Relaxed structures: Sc3Pt3CuGe2

In Sc3Pt3CuGe2, one Sc atom in 9 was replaced by Y or Zr. All runs used one cell of 27 atoms, in which the atoms and the lattice relaxed.

Sc3Pt3CuGe2 (P31m), relaxed in r2SCAN:
{"group": "P31m", "cell": {"a": 6.595, "c": 3.971}, "sites": [["Cu", "1a", 0, 0, 0.0002], ["Ge", "2b", "1/3", "2/3", 0.4996], ["Pt", "3c", 0, 0.7548, 0.5003], ["Sc", "3c", 0, 0.4057, 0.9998]]}

Sc3Pt3CuGe2 (P31m), relaxed in PBEsol:
{"group": "P31m", "cell": {"a": 6.561, "c": 3.937}, "sites": [["Cu", "1a", 0, 0, 0.0001], ["Ge", "2b", "1/3", "2/3", 0.4998], ["Pt", "3c", 0, 0.7549, 0.5002], ["Sc", "3c", 0, 0.4052, 0.9999]]}

Sc3Pt3CuGe2 (P31m), relaxed in HSE06:
{"group": "P31m", "cell": {"a": 6.588, "c": 3.986}, "sites": [["Cu", "1a", 0, 0, 0.9996], ["Ge", "2b", "1/3", "2/3", 0.5006], ["Pt", "3c", 0, 0.7545, 0.4995], ["Sc", "3c", 0, 0.4074, 0.0003]]}

Y substituting for Sc in Sc3Pt3CuGe2 (P31m), 1 in 9, relaxed in r2SCAN:
27
Lattice="-3.298 5.7501 3.997 -3.298 -5.7501 3.997 6.5975 0 3.9983" pbc="T T T"
Pt 0.805 -1.408 2.003
Pt -1.614 0 2.04
Pt 0.805 1.408 2.003
Sc -1.324 -2.299 3.986
Cu 0.056 0 4
Sc 2.723 0 3.994
Cu 6.521 0 4.008
Sc -1.324 2.299 3.986
Pt -1.607 0 5.947
Ge 0.009 -3.794 6.027
Ge -3.286 -1.945 5.957
Ge 3.305 -1.911 5.999
Pt 0.819 -1.394 6.013
Pt 0.819 1.394 6.013
Ge -3.286 1.945 5.957
Ge 3.305 1.911 5.999
Ge 0.009 3.794 6.027
Sc 1.964 -3.401 7.993
Sc -1.337 -2.356 8.007
Y -3.939 0 7.99
Cu -0.04 0 7.99
Sc 2.659 0 7.999
Sc -1.337 2.356 8.007
Sc 1.964 3.401 7.993
Pt 0.788 -1.41 9.976
Pt -1.627 0 10.005
Pt 0.788 1.41 9.976

Y substituting for Sc in Sc3Pt3CuGe2 (P31m), 1 in 9, relaxed in PBEsol:
27
Lattice="-3.2808 5.7179 3.9616 -3.2808 -5.7179 3.9616 6.5632 0 3.963" pbc="T T T"
Pt 0.801 -1.4 1.983
Pt -1.606 0 2.022
Pt 0.801 1.4 1.983
Sc -1.315 -2.289 3.95
Cu 0.055 0 3.964
Sc 2.704 0 3.962
Cu 6.493 0 3.972
Sc -1.315 2.289 3.95
Ge -3.269 -1.932 5.903
Ge 3.288 -1.902 5.946
Pt -1.599 0 5.892
Ge -3.269 1.932 5.903
Ge 3.288 1.902 5.946
Ge 0.008 -3.775 5.976
Pt 0.814 -1.387 5.96
Pt 0.814 1.387 5.96
Ge 0.008 3.775 5.976
Sc 1.955 -3.388 7.923
Sc -1.33 -2.339 7.936
Y -3.915 0 7.919
Cu -0.042 0 7.92
Sc 2.641 0 7.926
Sc -1.33 2.339 7.936
Sc 1.955 3.388 7.923
Pt 0.785 -1.401 9.889
Pt -1.619 0 9.918
Pt 0.785 1.401 9.889

Y substituting for Sc in Sc3Pt3CuGe2 (P31m), 1 in 9, relaxed in HSE06:
27
Lattice="-3.294 5.7444 4.0098 -3.294 -5.7444 4.0098 6.5902 0 4.0117" pbc="T T T"
Pt 0.807 -1.409 2.007
Pt 0.807 1.409 2.007
Pt -1.612 0 2.052
Sc -1.329 -2.303 4
Cu 0.065 0 4.013
Sc 2.738 0 4.007
Cu 6.51 0 4.021
Sc -1.329 2.303 4
Ge 0.01 -3.792 6.045
Ge -3.283 -1.942 5.98
Ge 3.303 -1.909 6.017
Pt 0.819 -1.395 6.035
Pt -1.608 0 5.961
Pt 0.819 1.395 6.035
Ge -3.283 1.942 5.98
Ge 3.303 1.909 6.017
Ge 0.01 3.792 6.045
Sc 1.956 -3.386 8.018
Sc -1.34 -2.366 8.032
Y -3.932 0 8.016
Cu -0.043 0 8.016
Sc 2.666 0 8.025
Sc -1.34 2.366 8.032
Sc 1.956 3.386 8.018
Pt 0.79 -1.409 10.01
Pt -1.627 0 10.038
Pt 0.79 1.409 10.01

Zr substituting for Sc in Sc3Pt3CuGe2 (P31m), 1 in 9, relaxed in r2SCAN:
27
Lattice="-3.3059 5.7164 3.9642 -3.3059 -5.7164 3.9642 6.6106 0 3.9632" pbc="T T T"
Pt 0.818 -1.405 1.977
Pt -1.632 0 1.987
Pt 0.818 1.405 1.977
Sc -1.337 -2.31 3.966
Cu 0 0 3.957
Sc 2.684 0 3.967
Cu 6.574 0 3.964
Sc -1.337 2.31 3.966
Ge 0.004 -3.81 5.944
Ge -3.302 -1.913 5.948
Ge 3.301 -1.909 5.947
Pt 0.809 -1.405 5.936
Pt 0.809 1.405 5.936
Ge -3.302 1.913 5.948
Ge 3.301 1.909 5.947
Ge 0.004 3.81 5.944
Pt -1.623 0 5.951
Sc 1.962 -3.394 7.931
Sc -1.338 -2.315 7.924
Zr -3.952 0 7.924
Cu 0.014 0 7.932
Sc 2.685 0 7.93
Sc -1.338 2.315 7.924
Sc 1.962 3.394 7.931
Pt 0.819 -1.407 9.922
Pt -1.626 0 9.897
Pt 0.819 1.407 9.922

Zr substituting for Sc in Sc3Pt3CuGe2 (P31m), 1 in 9, relaxed in PBEsol:
27
Lattice="-3.2878 5.6863 3.9306 -3.2878 -5.6863 3.9306 6.5748 0 3.9299" pbc="T T T"
Pt 0.814 -1.395 1.96
Pt -1.622 0 1.972
Pt 0.814 1.395 1.96
Sc -1.329 -2.297 3.933
Cu 0 0 3.924
Sc 2.668 0 3.933
Cu 6.537 0 3.931
Sc -1.329 2.297 3.933
Ge 0.005 -3.789 5.895
Ge -3.284 -1.903 5.897
Ge 3.283 -1.899 5.897
Pt 0.805 -1.396 5.886
Pt -1.612 0 5.901
Pt 0.805 1.396 5.886
Ge -3.284 1.903 5.897
Ge 3.283 1.899 5.897
Ge 0.005 3.789 5.895
Sc 1.952 -3.377 7.864
Sc -1.33 -2.301 7.856
Zr -3.932 0 7.857
Cu 0.015 0 7.864
Sc 2.669 0 7.864
Sc -1.33 2.301 7.856
Sc 1.952 3.377 7.864
Pt 0.813 -1.398 9.839
Pt -1.616 0 9.811
Pt 0.813 1.398 9.839

Zr substituting for Sc in Sc3Pt3CuGe2 (P31m), 1 in 9, relaxed in HSE06:
27
Lattice="-3.3017 5.7085 3.9768 -3.3017 -5.7085 3.9768 6.6019 0 3.9755" pbc="T T T"
Pt 0.818 -1.404 1.981
Pt -1.632 0 1.992
Pt 0.818 1.404 1.981
Sc -1.34 -2.317 3.979
Cu 0 0 3.968
Sc 2.691 0 3.98
Cu 6.566 0 3.976
Sc -1.34 2.317 3.979
Ge 0.003 -3.807 5.957
Ge -3.298 -1.909 5.972
Ge 3.297 -1.907 5.966
Pt 0.808 -1.406 5.955
Pt -1.624 0 5.968
Pt 0.808 1.406 5.955
Ge -3.298 1.909 5.972
Ge 3.297 1.907 5.966
Ge 0.003 3.807 5.957
Sc -1.343 -2.321 7.948
Zr -3.939 0 7.948
Sc -1.343 2.321 7.948
Sc 1.956 -3.381 7.956
Cu 0.012 0 7.959
Sc 2.692 0 7.955
Sc 1.956 3.381 7.956
Pt -1.628 0 9.931
Pt 0.821 -1.406 9.956
Pt 0.821 1.406 9.956
